Relaxed surfaces of AgScP2S6 (P-31c)

Miller indices refer to the conventional cell with roughly a = 6.2 Å, c = 12.9 Å. A slab's termination, or an adsorbate's site, needn't be the most stable one. Unless it was free, the lattice is the bulk crystal's, which may come from another functional.

A (0001) slab (2 Ag, 4 P, 12 S and 2 Sc atoms), relaxed in r2SCAN+rVV10:
20
Lattice="6.1627 0 0 -3.0813 5.337 0 0 0 24.6901" pbc="T T F"
S 0.852 1.806 7.426
S -1.944 3.696 7.426
S 1.091 5.172 7.426
P 0 3.558 7.99
Sc 0 0 9.097
Ag 3.081 1.779 9.098
P 0 3.558 10.201
S -0.855 1.806 10.764
S 1.945 3.694 10.764
S -1.09 5.174 10.764
S 4.171 0.163 13.926
S 1.137 1.643 13.926
S 3.936 3.531 13.926
P 3.081 1.779 14.489
Sc 0 0 15.593
Ag 0 3.558 15.592
P 3.081 1.779 16.7
S 1.99 0.165 17.264
S 5.025 1.641 17.264
S 2.229 3.531 17.264
